Relaxed structures: amorphous SiO2/HfO2 with an oxide layer of 75% Cs and 25% Na

Each slab has the added oxide between SiO2 below and HfO2 above. Learned potentials melted, quenched and relaxed it. DFT then relaxed only its middle, for up to 12 steps.

A slab (Cs6Hf24Na2O100Si24), relaxed in r2SCAN:
156
Lattice="10.5 0 0 0 10.5 0 0 0 30" pbc="T T F"
O 2.559 4.74 5.244
O 5.259 4.156 5.313
O 4.433 6.752 5.257
O 10.474 4.151 5.58
Si 4.066 5.213 5.691
O 2.59 8.597 5.69
O 5.955 1.586 5.798
O 5.133 9.379 5.753
O 7.864 3.404 5.991
O 10.284 9.016 5.968
Si 4.122 8.143 6.096
Si 6.244 3.152 6.178
Si 1.242 4.993 6.195
O 0.971 6.608 6.226
O 7.634 10.082 6.255
Si 6.064 0.06 6.412
Si 1.165 8.214 6.398
Si 9.262 3.897 6.655
Si 8.955 9.348 6.894
O 3.843 5.244 7.29
O 9.126 5.378 7.297
O 8.441 7.936 7.468
O 5.896 3.523 7.723
O 1.379 4.453 7.747
O 4.256 7.725 7.695
O 5.434 0.229 7.911
O 9.848 2.943 7.87
O 1.408 8.662 7.931
O 6.817 6.023 8.071
Si 8.358 6.497 8.147
O 9.446 10.3 8.108
Si 3.867 6.323 8.484
Si 0.545 3.571 8.844
Si 6.134 4.733 8.785
Si 5.889 0.768 9.428
Si 1.821 8.505 9.443
O 7.52 0.899 9.479
O 1.337 2.229 9.483
O 4.776 5.385 9.477
O 2.728 7.066 9.476
O 9.089 6.409 9.633
Si 8.79 10.392 9.608
O 2.177 10.095 9.73
O 7.163 4.38 9.935
Na 3.296 3.41 9.99
O 5.363 2.194 10.084
O 0.302 4.476 10.116
O 8.089 9.02 10.213
O 0.494 8.326 10.342
O 10.064 0.485 10.43
Si 1.189 0.773 10.354
O 5.294 10.112 10.383
Si 9.879 5.586 10.835
Si 7.261 4.969 11.461
O 7.062 6.645 11.522
Si 7.669 8.221 11.614
Si 5.279 2.614 11.787
O 8.833 4.804 11.797
O 1.715 0.841 11.865
O 0.333 6.405 11.857
Si 0.213 8.039 11.931
O 3.831 3.11 12.032
Si 5.3 10.149 12.019
O 6.346 3.867 12.214
O 9.136 8.257 12.361
O 6.503 9.069 12.382
O 5.748 1.171 12.459
O 3.828 9.748 12.544
O 1.309 8.854 12.758
Si 2.276 10.24 13.02
Cs 1.36 3.309 13.823
Cs 4.431 6.615 14.27
O 2.191 0.332 14.438
O 2.751 4.71 15.54
Cs 8.506 8.695 16.117
Cs 4.775 1.151 16.164
O 5.946 7.929 16.24
O 3.378 6.894 16.947
Si 2.771 5.354 17.01
O 7.458 0.272 17.482
Cs 0.86 2.212 17.714
O 1.247 5.348 17.675
Cs 1.249 8.801 17.723
Hf 4.934 7.923 17.815
O 3.905 9.644 17.944
O 3.802 4.545 17.996
Na 7.249 2.445 18.093
O 9.269 9.078 19.15
O 9.041 1.505 19.354
O 5.59 6.63 19.362
O 6.019 9.107 19.358
Hf 7.777 10.367 19.366
O 2.811 1.231 19.501
O 9.439 6.427 19.532
O 5.927 1.307 19.553
O 6.323 4.076 19.56
Hf 0.816 5.395 19.679
O 2.606 6.602 19.671
Hf 4.385 10.49 19.751
Hf 4.234 5.073 19.888
O 9.832 3.946 19.992
O 2.114 3.967 20.147
Hf 8.012 4.976 20.196
Hf 9.544 8.027 20.835
O 0.909 8.827 20.805
O 4.096 8.866 20.966
Hf 9.401 2.224 21.126
Hf 2.626 2.304 21.148
Hf 5.965 7.811 21.071
Hf 6.079 2.482 21.198
O 4.355 3.525 21.175
O 7.724 8.798 21.183
Hf 2.438 7.729 21.327
O 7.725 1.001 21.527
O 7.827 3.504 21.527
O 0.754 6.342 21.542
O 7.544 6.304 21.52
O 4.327 1.057 21.602
O 0.765 1.569 21.559
O 4.31 6.345 21.601
O 2.501 4.567 23.186
O 6.002 4.567 23.186
O 9.503 4.566 23.185
O 2.502 9.816 23.188
O 6.001 9.816 23.188
O 9.504 9.816 23.188
O 2.502 1.841 23.38
O 6.002 1.842 23.382
O 9.499 1.842 23.38
O 2.501 7.093 23.378
O 6.002 7.093 23.381
O 9.501 7.092 23.38
Hf 0.75 0.727 23.67
Hf 4.251 0.727 23.671
Hf 7.751 0.727 23.671
Hf 0.751 5.977 23.668
Hf 4.251 5.978 23.669
Hf 7.751 5.978 23.669
Hf 2.502 3.313 24.769
Hf 6.002 3.313 24.77
Hf 9.501 3.314 24.769
Hf 2.502 8.563 24.77
Hf 6.002 8.563 24.771
Hf 9.503 8.563 24.771
O 0.75 4.607 25.143
O 4.25 4.607 25.143
O 7.753 4.606 25.142
O 0.752 9.857 25.145
O 4.251 9.857 25.146
O 7.751 9.856 25.145
O 0.751 2.166 25.192
O 4.252 2.166 25.195
O 7.751 2.165 25.198
O 0.752 7.415 25.194
O 4.251 7.415 25.195
O 7.752 7.415 25.197

A slab (Cs6Hf24Na2O100Si24), relaxed in r2SCAN:
156
Lattice="10.5 0 0 0 10.5 0 0 0 30" pbc="T T F"
O 8.712 0.802 5.314
O 0.924 1.578 5.428
O 3.571 0.845 5.481
O 3.072 6.178 5.47
O 9.361 3.34 5.556
O 2.744 3.464 5.57
O 6.132 10.405 5.712
O 8.337 8.736 5.755
Si 9.87 1.815 5.893
O 0.664 5.128 5.877
O 4.128 8.732 5.94
Si 2.43 1.911 5.998
O 8.807 6.131 5.965
Si 2.249 4.91 6.118
Si 7.721 10.218 6.057
Si 4.583 10.281 6.239
Si 9.651 4.77 6.3
Si 3.612 7.319 6.526
Si 8.448 7.494 6.796
O 4.711 6.505 7.404
O 9.931 1.533 7.497
O 7.008 7.413 7.489
O 2.352 7.602 7.535
O 2.51 1.845 7.625
O 2.392 4.998 7.743
O 7.852 10.403 7.67
O 4.439 0.126 7.842
O 9.295 4.494 7.872
O 9.434 7.773 8.073
O 7.606 2.42 8.166
O 6.715 4.896 8.254
Si 6.062 6.389 8.264
Si 8.604 1.15 8.351
Si 3.667 1.329 8.643
Si 7.96 3.932 8.624
Si 2.115 6.365 8.574
O 4.771 2.489 9.02
O 0.608 6.193 9.129
Si 9.883 7.175 9.531
O 3.101 6.583 9.814
O 5.727 6.912 9.76
O 2.899 0.68 9.897
O 9.029 0.938 9.899
O 8.358 3.866 10.148
O 8.57 6.56 10.326
Si 4.769 3.129 10.563
O 4.72 4.711 10.555
Si 4.47 6.301 10.598
O 0.085 8.087 10.709
O 0.774 1.906 11.098
Si 9.751 1.333 11.311
Si 2.345 1.386 11.262
O 6.198 2.773 11.34
O 3.453 2.623 11.387
Si 7.683 3.454 11.534
Si 8.455 6.265 11.967
O 8.764 2.393 12.121
O 4.512 6.929 12.06
Si 0.524 7.388 12.144
Cs 5.641 9.77 12.051
O 9.745 0.047 12.248
O 7.642 4.87 12.328
O 1.987 6.799 12.261
O 10.021 6.105 12.387
O 2.456 0.403 12.473
O 7.812 7.465 12.809
Si 3.322 6.99 13.239
O 0.318 8.454 13.333
Si 9.995 9.812 13.672
O 3.275 8.494 13.819
Cs 1.112 3.794 14.129
O 3.397 5.793 14.253
O 8.582 9.479 14.346
Si 7.601 8.114 14.371
Hf 2.497 10.244 14.436
O 6.122 8.554 14.562
O 0.468 0.129 14.663
O 3.416 1.366 15.026
Cs 5.357 3.892 14.985
O 8.242 7.146 15.498
O 9.813 4.695 16.2
O 2.654 9.775 16.386
Cs 8.352 1.967 16.629
Cs 2.647 6.962 16.757
Hf 8.633 5.892 17.003
Hf 3.405 1.013 17.073
Na 0.498 10.081 17.066
O 5.425 1.4 17.227
O 6.854 5.046 17.395
O 1.618 1.744 17.577
Cs 6.109 8.644 17.552
Na 0.736 4.755 18.075
O 9.777 6.804 18.405
O 3.914 0.084 18.848
O 9.932 0.258 18.832
O 4.377 3.24 18.89
O 9.562 3.383 18.855
O 4.675 6.537 18.865
Hf 5.801 4.845 19.134
Hf 5.654 1.414 19.239
Hf 0.519 2.003 19.299
O 7.073 0.047 19.614
O 6.893 2.927 19.623
O 1.862 6.231 19.558
O 1.6 3.656 19.696
O 7.323 5.367 20.215
Hf 0.143 6.997 20.197
Hf 3.503 6.921 20.445
O 1.9 8.545 20.354
Hf 8.837 10.411 20.445
Hf 8.534 3.815 20.497
O 1.953 1.339 20.59
Hf 3.22 3.181 20.558
Hf 3.042 10.126 20.61
O 9.714 8.676 20.946
O 4.55 1.545 20.996
O 9.597 1.744 20.985
O 4.33 5.021 20.953
O 9.968 5.265 21
O 4.468 8.663 21.006
O 3.29 3.394 22.646
O 8.545 3.412 22.645
O 8.548 6.912 22.644
O 3.296 6.883 22.652
O 3.289 10.407 22.655
O 8.542 10.401 22.653
O 0.567 3.405 22.847
O 5.819 3.403 22.833
O 0.575 6.906 22.844
O 5.821 6.9 22.835
O 5.814 10.404 22.849
O 0.568 10.403 22.86
Hf 4.698 1.655 23.136
Hf 9.955 1.655 23.138
Hf 4.699 5.15 23.13
Hf 9.955 5.158 23.131
Hf 4.706 8.649 23.133
Hf 9.955 8.653 23.143
Hf 2.039 3.401 24.234
Hf 7.283 3.407 24.226
Hf 2.038 6.897 24.237
Hf 7.289 6.903 24.226
Hf 2.04 10.401 24.243
Hf 7.286 10.405 24.234
O 3.329 1.654 24.612
O 8.575 1.661 24.6
O 3.328 5.141 24.606
O 8.575 5.162 24.597
O 3.33 8.645 24.6
O 8.578 8.654 24.609
O 0.888 1.656 24.668
O 6.136 1.66 24.659
O 0.885 5.156 24.664
O 6.134 5.154 24.655
O 0.89 8.648 24.673
O 6.139 8.651 24.657

A slab (Cs6Hf24Na2O100Si24), relaxed in r2SCAN:
156
Lattice="10.5 0 0 0 10.5 0 0 0 30" pbc="T T F"
O 4.519 5.859 5.297
O 6.736 7.377 5.436
O 4.384 8.617 5.399
O 4.951 3.143 5.632
O 5.227 0.574 5.834
O 8.844 5.83 5.775
Si 5.155 7.275 5.82
O 8.979 3.137 5.973
O 2.621 10.382 6.086
O 0.638 4.596 6.231
Si 4.517 4.554 6.288
Si 4.161 9.939 6.306
Si 8.043 7.101 6.371
O 9.036 8.365 6.433
O 8.569 0.456 6.48
O 1.422 2.11 6.541
Si 9.541 4.578 6.49
Si 5.426 1.963 6.649
Si 8.461 1.982 6.995
O 3.075 4.313 6.982
Si 1.598 0.597 7.122
Si 1.624 3.633 7.095
O 6.899 2.22 7.214
Si 9.264 9.726 7.27
O 0.322 10.137 7.314
O 5.689 4.797 7.395
O 5.017 7.252 7.447
O 7.51 6.721 7.869
O 4.37 9.854 7.945
O 4.508 1.939 8.003
O 9.303 4.631 8.124
Si 6.006 6.187 8.167
O 9.339 2.092 8.377
O 2.257 0.732 8.6
O 1.1 3.578 8.648
O 8.564 9.489 8.737
Si 3.866 0.668 8.786
Si 10.008 3.449 9.009
Cs 2.126 7.968 9.649
O 5.7 6.364 9.722
O 9.606 7.278 10.145
Si 8.897 8.779 10.174
O 0.104 2.038 10.34
Cs 3.636 3.884 10.306
O 4.131 0.548 10.368
O 9.723 4.437 10.389
O 7.395 8.445 10.747
O 9.843 9.853 10.936
Si 9.266 5.852 10.992
Si 6.567 7.046 10.967
O 7.634 5.868 11.225
Si 0.184 0.798 11.302
O 1.752 0.201 11.508
O 2.238 6.009 11.455
Si 3.335 0.358 11.844
O 5.436 7.35 12.035
O 9.815 6.113 12.482
O 3.896 9.477 12.532
O 3.675 1.706 12.672
O 10.104 1.14 12.779
Si 2.554 5.761 12.968
O 3.357 4.311 13.147
Si 4.581 8.109 13.205
O 9.84 3.703 13.588
O 3.438 7.022 13.613
Si 3.125 2.819 13.85
Si 10.22 5.261 13.809
O 1.551 2.435 13.937
Si 10.43 2.212 14.001
O 1.302 5.582 14.014
Cs 6.706 2.678 14.372
O 5.601 8.37 14.405
Cs 9.146 9.024 14.406
O 9.428 5.849 15.087
O 3.906 2.731 15.193
O 9.816 1.604 15.312
O 6.205 0.215 15.425
Si 5.852 9.243 15.863
Cs 2.301 0.244 15.961
Cs 3.933 5.541 16.265
O 4.458 8.838 16.647
Na 8.198 0.702 16.774
O 0.506 7.862 16.815
O 7.129 8.7 16.755
Hf 10.18 6.076 16.915
O 1.034 4.679 17.172
O 9.144 4.635 18.249
O 6.391 1.768 18.344
Na 4.264 2.964 18.317
O 2.029 2.103 18.371
O 6.052 4.46 18.366
O 9.339 9.706 18.431
O 9.316 2.054 18.467
O 2.361 7.133 18.494
O 5.792 7.133 18.522
O 9.223 7.153 18.48
Hf 0.45 3.315 18.583
Hf 4.075 8.357 18.569
Hf 0.601 8.577 18.782
Hf 7.479 8.551 18.8
O 2.526 9.738 18.787
Hf 7.585 3.345 18.884
O 5.507 9.621 19.127
O 3.898 4.783 19.837
Hf 5.735 5.745 19.941
Hf 9.347 0.645 20.003
Hf 5.975 0.81 20.028
Hf 2.19 0.902 19.977
O 0.626 4.808 19.969
Hf 9.238 5.899 20.078
Hf 2.366 5.956 20.096
O 7.646 10.049 20.222
O 0.56 10.102 20.229
O 4.088 1.628 20.387
O 7.586 4.736 20.389
O 0.501 7.345 20.441
O 0.529 2.132 20.487
O 4.039 7.334 20.498
O 7.603 7.287 20.458
O 7.621 2.095 20.557
O 5.814 6.146 22.146
O 9.312 6.147 22.142
O 2.321 6.15 22.142
O 2.324 0.894 22.166
O 5.816 0.892 22.168
O 9.311 0.892 22.168
O 2.323 8.677 22.34
O 5.825 8.675 22.343
O 9.321 8.676 22.34
O 2.321 3.421 22.351
O 5.816 3.418 22.362
O 9.317 3.418 22.357
Hf 0.569 2.306 22.649
Hf 0.571 7.561 22.62
Hf 4.072 7.558 22.621
Hf 7.571 7.557 22.624
Hf 4.068 2.303 22.654
Hf 7.566 2.304 22.655
Hf 2.32 4.899 23.73
Hf 5.816 4.899 23.738
Hf 9.318 4.898 23.733
Hf 2.324 10.137 23.744
Hf 5.823 10.136 23.747
Hf 9.321 10.136 23.745
O 0.57 0.932 24.119
O 4.07 0.93 24.128
O 7.565 0.933 24.129
O 0.568 6.19 24.092
O 4.066 6.19 24.099
O 7.565 6.191 24.1
O 4.065 3.748 24.174
O 0.57 3.751 24.166
O 7.568 3.751 24.172
O 0.573 8.988 24.158
O 4.074 8.987 24.158
O 7.575 8.988 24.163

A slab (Cs6Hf24Na2O100Si24), relaxed in r2SCAN:
156
Lattice="10.5 0 0 0 10.5 0 0 0 30" pbc="T T F"
O 7.79 6.24 5.393
O 4.939 6.402 5.445
O 10.41 6.859 5.383
O 6.233 4.165 5.618
O 9.533 4.225 5.723
O 2.525 7.428 5.768
O 0.733 9.463 5.754
O 2.498 0.951 5.933
Si 6.339 5.727 5.948
O 10.414 1.648 6.04
O 7.831 2.153 6.015
Si 9.263 5.832 5.976
Si 0.988 7.881 6.103
O 5.089 1.95 6.177
Si 1.001 0.464 6.381
Si 9.294 2.764 6.449
Si 6.422 2.822 6.486
Si 3.802 6.824 6.56
Si 3.625 1.691 6.845
O 2.949 3.075 7.331
O 4.55 7.909 7.525
O 3.467 5.588 7.593
O 6.349 5.993 7.555
O 9.305 6.053 7.6
O 0.857 7.606 7.706
O 1.061 4.887 7.942
O 0.977 0.293 7.987
O 7.126 8.416 8.03
O 3.947 0.714 8.078
O 9.174 3.035 8.072
O 6.599 3.22 8.072
Si 2.572 4.368 8.206
Si 0.24 6.236 8.336
Si 5.906 7.375 8.26
O 9.079 9.995 8.718
O 6.504 0.295 8.823
Si 7.905 3.385 9.05
Si 7.565 9.588 9.049
Si 0.079 10.404 9.236
Si 4.947 0.29 9.342
O 7.865 4.889 9.794
O 5.487 7.024 9.781
O 2.645 4.161 9.853
O 0.203 6.538 9.894
O 10.37 1.203 10.112
O 0.977 9.387 10.148
O 4.83 9.353 10.09
O 7.806 2.375 10.288
O 4.765 1.45 10.463
O 0.012 3.541 10.649
Na 4.942 4.772 10.638
O 7.333 8.959 10.556
Si 5.89 8.167 10.94
Si 1.492 3.979 11.06
Si 7.853 5.499 11.336
Si 0.175 1.911 11.52
Si 0.233 6.502 11.492
O 6.805 6.675 11.693
Si 1.213 9.415 11.758
Si 7.827 2.597 11.899
O 1.435 5.427 11.893
Si 5.04 1.784 12.043
O 1.65 2.636 12.042
O 9.287 5.996 11.957
O 7.513 4.16 12.227
O 0.47 7.967 12.178
O 0.575 0.293 12.34
O 4.586 3.27 12.309
O 6.658 1.617 12.423
O 9.289 2.096 12.431
O 5.255 8.533 12.438
O 2.679 9.169 12.414
O 4.402 0.576 12.97
Si 4.114 9.491 13.159
Cs 8.191 9.663 13.264
Cs 3.317 3.954 14.505
Cs 6.836 5.689 14.747
O 4.038 9.118 14.75
Cs 0.089 2.163 15.037
O 7.908 3.017 15.114
Cs 1.231 7.969 15.088
O 8.98 7.714 15.444
O 7.935 0.242 16.267
O 3.758 6.556 16.389
O 2.203 0.856 16.638
Hf 7.425 2.116 16.634
O 5.373 2.369 16.58
O 6.297 8.18 16.555
Hf 4.43 8.486 16.721
Hf 8.203 8.788 16.755
Hf 3.833 1.667 17.515
O 10.069 9.474 17.619
O 9.015 3.013 17.734
Cs 10.161 5.683 17.698
O 3.037 3.664 17.843
O 4.946 10.353 17.794
O 2.494 8.955 17.908
Hf 3.959 5.613 18.112
Hf 1.196 0.002 18.174
O 5.823 4.852 18.273
O 8.424 7.846 18.616
O 4.545 7.479 18.75
O 2.169 1.439 19.175
O 7.136 1.82 19.202
O 2.302 6.22 19.179
O 9.927 0.783 19.371
O 4.615 1.898 19.471
Hf 5.723 0.184 19.607
Hf 9.165 2.616 19.617
Hf 9.366 9.252 19.619
Hf 5.971 3.495 19.685
Na 6.587 7.015 19.72
Hf 2.771 8.074 19.707
Hf 2.371 3.268 19.766
O 0.488 3.789 20.047
O 0.898 9.181 20.063
O 7.494 9.786 20.227
O 7.775 4.164 20.268
O 4.115 4.36 20.259
O 4.169 9.592 20.305
O 2.41 2.946 21.873
O 5.908 2.945 21.873
O 9.409 2.945 21.874
O 2.407 8.195 21.874
O 5.91 8.195 21.876
O 9.409 8.195 21.876
O 2.41 0.22 22.069
O 5.912 0.22 22.069
O 9.409 0.219 22.073
O 2.413 5.471 22.066
O 5.909 5.47 22.069
O 9.41 5.468 22.073
Hf 0.661 4.357 22.357
Hf 4.16 4.356 22.358
Hf 7.659 4.357 22.358
Hf 0.66 9.606 22.36
Hf 4.16 9.607 22.358
Hf 7.66 9.606 22.363
Hf 2.411 1.693 23.456
Hf 5.911 1.691 23.456
Hf 9.41 1.692 23.458
Hf 2.412 6.94 23.456
Hf 5.91 6.941 23.459
Hf 9.411 6.941 23.459
O 0.661 2.983 23.827
O 4.16 2.984 23.829
O 7.656 2.983 23.828
O 0.66 8.231 23.831
O 4.156 8.234 23.828
O 7.659 8.233 23.834
O 0.661 0.544 23.883
O 4.161 0.544 23.883
O 7.659 0.544 23.887
O 0.663 5.791 23.882
O 4.161 5.793 23.885
O 7.658 5.794 23.883

A slab (Cs6Hf24Na2O100Si24), relaxed in r2SCAN:
156
Lattice="10.5 0 0 0 10.5 0 0 0 30" pbc="T T F"
O 7.074 5.351 5.304
O 8.519 3.264 5.375
O 4.987 6.878 5.464
O 9.658 9.838 5.495
O 0.181 1.954 5.643
O 5.812 2.971 5.742
O 0.359 4.674 5.655
O 2.232 6.563 5.734
O 10.15 7.222 5.666
O 7.643 7.976 5.744
O 3.707 4.437 5.778
Si 7.146 3.866 5.972
Si 6.57 6.749 5.954
Si 9.993 3.36 6.066
Si 3.713 6.039 6.126
Si 0.732 6.16 6.235
Si 9.18 8.419 6.171
Si 0.029 0.477 6.295
O 3.584 1.677 6.387
Si 4.358 3.107 6.476
O 1.559 10.446 6.503
Si 2.772 0.63 7.345
O 6.54 6.491 7.542
O 7.267 3.893 7.597
O 9.779 0.637 7.739
O 9.819 3.483 7.678
O 3.912 6.239 7.73
O 9.44 8.628 7.79
O 0.684 6.24 7.865
O 3.672 9.899 7.947
O 4.418 3.445 8.046
O 2.139 1.494 8.573
Si 8.556 4.02 8.552
Si 5.299 6.483 8.554
Si 9.726 9.904 8.816
O 8.817 5.601 8.875
Si 10.305 6.227 9.221
O 5.24 7.96 9.162
Si 4.17 9.163 9.265
Si 4.402 3.882 9.611
O 5.331 5.258 9.647
O 0.572 10.212 9.728
O 8.434 9.999 9.794
O 8.373 3.108 9.868
Si 1.407 1.126 9.975
O 2.845 8.585 9.988
O 10.188 7.631 10.077
O 2.899 4.187 10.162
O 0.654 5.295 10.21
O 4.962 10.214 10.183
O 0.285 2.187 10.496
O 4.832 2.667 10.605
O 2.595 1.109 11.079
Si 9.319 2.581 11.075
Si 1.983 5.091 11.134
Si 8.283 10.151 11.404
O 2.912 6.406 11.453
Si 2.83 8.013 11.5
O 8.634 1.227 11.75
Si 10.326 7.875 11.706
Si 3.861 1.99 11.807
Si 5.206 9.933 11.755
O 6.814 9.705 11.954
O 1.353 8.355 12.132
O 9.36 9.136 12.1
O 9.396 3.756 12.176
O 4.165 8.702 12.213
O 9.894 6.505 12.43
O 4.789 0.783 12.507
O 1.301 4.662 12.536
O 3.446 2.938 12.954
Si 10.246 4.962 13.003
Cs 0.915 1 13.639
Cs 6.582 3.415 13.797
O 9.888 4.887 14.515
Na 9.86 3.177 15.957
O 7.412 1.979 16.086
Cs 4.139 1.221 16.192
O 1.04 1.718 16.242
Cs 8.612 6.899 16.828
Cs 2.109 7.317 17.293
O 5.836 3.847 17.846
O 8.869 3.921 17.78
O 9.709 9.87 17.844
Hf 0.669 0.739 17.853
Hf 7.405 2.614 17.866
O 2.322 10.094 17.883
Cs 2.667 3.918 18.337
O 0.254 2.419 19.059
O 4.434 6.255 19.187
O 7.795 1.023 19.284
O 0.404 5.686 19.347
O 7.839 5.952 19.441
O 4.006 1.043 19.454
Hf 5.938 4.957 19.546
Hf 9.416 4.371 19.704
Na 5.893 10.222 19.726
Hf 9.133 9.854 19.785
O 0.713 0.062 19.93
O 7.467 8.742 19.935
Hf 2.756 9.937 19.909
O 7.45 3.522 20.001
O 2.097 7.972 20.099
O 4.383 8.944 20.586
O 4.909 3.748 20.656
O 9.758 8.21 20.806
Hf 0.701 1.85 21.046
O 2.252 3.011 20.975
Hf 0.725 6.794 21
Hf 4.026 7.074 20.969
Hf 7.881 7.16 21.052
Hf 7.744 1.941 21.175
Hf 4.048 2.09 21.159
O 9.575 3.089 21.278
O 5.975 6.248 21.426
O 9.237 0.534 21.53
O 2.486 0.531 21.637
O 5.956 1.048 21.589
O 9.404 5.771 21.561
O 2.454 5.927 21.639
O 0.678 1.853 23.244
O 4.175 1.853 23.241
O 7.68 1.85 23.241
O 0.681 7.101 23.238
O 4.175 7.104 23.243
O 7.68 7.101 23.238
O 0.679 4.573 23.44
O 4.178 4.575 23.438
O 7.678 4.573 23.431
O 0.677 9.825 23.435
O 4.177 9.826 23.44
O 7.679 9.822 23.434
Hf 2.426 0.44 23.727
Hf 5.929 0.438 23.723
Hf 9.428 0.44 23.725
Hf 2.429 5.69 23.726
Hf 5.928 5.689 23.722
Hf 9.429 5.688 23.721
Hf 0.678 3.102 24.83
Hf 4.178 3.102 24.827
Hf 7.678 3.102 24.824
Hf 0.677 8.351 24.824
Hf 4.177 8.352 24.828
Hf 7.679 8.351 24.824
O 2.428 1.808 25.201
O 5.928 1.806 25.195
O 9.429 1.807 25.2
O 5.929 4.248 25.249
O 2.426 7.057 25.201
O 5.93 7.055 25.196
O 9.429 7.057 25.194
O 9.425 4.25 25.251
O 2.429 4.25 25.254
O 2.425 9.5 25.252
O 5.929 9.497 25.25
O 9.427 9.499 25.251

A slab (Cs6Hf24Na2O100Si24), relaxed in r2SCAN:
156
Lattice="10.5 0 0 0 10.5 0 0 0 30" pbc="T T F"
O 1.726 0.815 5.367
O 8.563 4.352 5.421
O 8.873 7.211 5.501
O 9.904 9.843 5.489
O 4.494 1.259 5.566
O 7.326 1.817 5.691
O 9.898 2.016 5.726
O 2.766 3.223 5.749
Si 0.227 0.651 6.03
O 5.592 3.574 5.973
O 6.58 5.995 6.03
Si 2.967 1.622 6.06
Si 8.563 2.838 6.107
Si 8.208 5.837 6.077
Si 5.797 2.002 6.234
O 1.761 5.754 6.253
Si 9.53 8.482 6.316
Si 2.728 4.519 6.702
Si 5.654 4.928 6.838
O 0.451 7.987 6.87
O 4.114 5.325 6.964
Si 1.43 6.865 7.404
O 8.553 8.902 7.53
O 0.432 0.506 7.645
O 8.64 5.703 7.648
O 2.876 1.287 7.654
O 8.455 3.114 7.721
O 5.712 1.647 7.805
O 2.737 7.598 8.035
O 2.188 3.916 8.118
O 6.353 4.644 8.284
Si 7.969 4.474 8.495
Si 1.719 0.686 8.629
O 0.811 6.047 8.656
O 6.681 10.021 8.947
Si 8.082 9.222 9.027
Si 5.976 0.93 9.211
O 2.213 9.793 9.217
Si 1.439 4.744 9.348
Si 2.848 8.355 9.455
O 7.897 7.803 9.825
O 0.258 3.847 9.926
O 4.416 8.344 9.892
O 9.135 10.089 9.93
O 1.469 1.535 9.967
O 4.598 0.714 10.059
O 6.92 1.885 10.086
O 8.142 4.633 10.062
O 2.381 5.216 10.587
Cs 4.835 4.035 10.677
O 1.995 7.746 10.692
O 9.093 2.251 11.148
Si 10.256 3.311 11.366
Si 7.789 7.699 11.453
Si 4.782 8.198 11.484
Si 1.466 1.238 11.565
Si 9.309 10.142 11.563
Si 4.486 0.588 11.697
Si 7.421 1.888 11.666
Si 8.131 4.708 11.693
Si 2.416 6.504 11.697
O 6.342 8.297 11.811
O 0.371 0.065 11.931
O 4.06 6.822 11.943
O 7.684 6.202 12.039
O 2.993 1.16 12.11
O 8.997 8.601 12.074
O 0.954 2.631 12.227
O 7.218 3.473 12.242
O 9.649 4.539 12.232
O 4.254 9.557 12.211
O 8.09 0.472 12.294
O 5.754 1.389 12.278
O 1.683 6.279 13.035
Cs 3.596 3.77 14.328
Cs 2.047 9.198 14.724
Cs 9.348 2.726 15.155
Cs 6.307 0.048 15.345
O 6.515 2.758 15.294
O 5.254 5.532 15.388
Cs 0.615 5.887 15.853
Na 5.675 7.438 16.335
Hf 6.367 4.313 16.384
O 8.206 5.227 16.399
O 4.104 9.151 16.437
O 4.864 4.067 17.87
O 2.075 4.016 18.012
O 9.864 0.205 18.088
O 9.857 3.558 18.06
O 2.107 7.12 18.077
O 9.835 7.284 18.079
O 2.201 10.494 18.08
O 7.352 0.203 18.177
Na 3.29 2.052 18.159
O 7.361 3.564 18.24
O 4.63 7.036 18.216
O 7.33 7.354 18.16
Hf 3.371 8.816 18.225
Hf 8.666 5.47 18.396
Hf 3.455 5.428 18.605
Hf 8.717 8.974 18.636
Hf 8.751 1.908 18.661
O 4.994 1.863 19.522
O 4.934 9.156 19.503
Hf 0.96 0.215 19.646
Hf 0.86 3.659 19.619
Hf 5.945 3.633 19.694
Hf 0.79 7.213 19.686
Hf 6.019 7.194 19.692
Hf 6.087 0.262 19.777
O 10.196 5.428 19.778
O 10.157 1.914 20.003
O 7.408 5.5 20.041
O 10.166 8.969 19.98
O 2.109 1.96 20.134
O 4.868 5.366 20.086
O 2.183 8.875 20.136
O 7.456 1.943 20.224
O 2.174 5.465 20.191
O 7.423 8.941 20.204
O 1.018 0.193 21.821
O 6.267 0.194 21.827
O 1.021 3.693 21.82
O 6.27 3.693 21.826
O 1.019 7.195 21.821
O 6.268 7.196 21.826
O 3.546 0.194 22.02
O 8.795 0.195 22.023
O 3.549 3.694 22.019
O 8.798 3.695 22.023
O 3.547 7.194 22.02
O 8.796 7.197 22.024
Hf 2.435 1.945 22.304
Hf 7.684 1.945 22.311
Hf 2.436 5.442 22.304
Hf 7.686 5.445 22.31
Hf 2.434 8.944 22.304
Hf 7.682 8.946 22.313
Hf 5.018 0.194 23.411
Hf 10.271 0.194 23.407
Hf 5.021 3.693 23.41
Hf 10.273 3.694 23.408
Hf 5.019 7.193 23.41
Hf 10.272 7.195 23.407
O 1.066 1.945 23.775
O 3.874 1.945 23.833
O 6.315 1.944 23.783
O 9.126 1.945 23.836
O 1.067 5.442 23.775
O 3.875 5.444 23.834
O 6.316 5.444 23.78
O 9.127 5.447 23.835
O 1.067 8.945 23.778
O 3.874 8.944 23.832
O 6.314 8.944 23.785
O 9.127 8.946 23.836
